Relaxed surfaces of MgHgTe2 (P-4m2)

Miller indices refer to the conventional cell with roughly a = 4.6 Å, c = 6.5 Å. A slab's termination, or an adsorbate's site, needn't be the most stable one. Unless it was free, the lattice is the bulk crystal's, which may come from another functional.

A (001) slab (4 Hg, 4 Mg and 8 Te atoms), relaxed in r2SCAN:
16
Lattice="6.5473 0 0 0 6.5473 0 0 0 27.2349" pbc="T T F"
Hg 3.274 0 8.625
Te 5.137 1.863 8.751
Te 1.411 4.684 8.751
Mg 0 0 10.379
Mg 3.274 3.274 10.379
Te 1.691 1.583 11.962
Te 4.856 4.965 11.962
Hg 0 3.274 13.473
Hg 3.274 0 13.762
Te 4.965 1.691 15.273
Te 1.583 4.856 15.273
Mg 0 0 16.856
Mg 3.274 3.274 16.856
Te 1.863 1.411 18.484
Te 4.684 5.137 18.484
Hg 0 3.274 18.61

A (001) slab (2 Hg, 2 Mg and 4 Te atoms), relaxed in r2SCAN with the first 4 atoms held:
8
Lattice="4.6296 0 0 0 4.6296 0 0 0 25.5753" pbc="T T F"
Te 0 2.315 10.298
Hg 2.315 2.315 11.958
Te 2.315 0 13.617
Mg 0 0 15.187
Te 2.315 0 7.137
Mg 0 0 8.648
Te 0 2.315 16.805
Hg 2.315 2.315 18.509
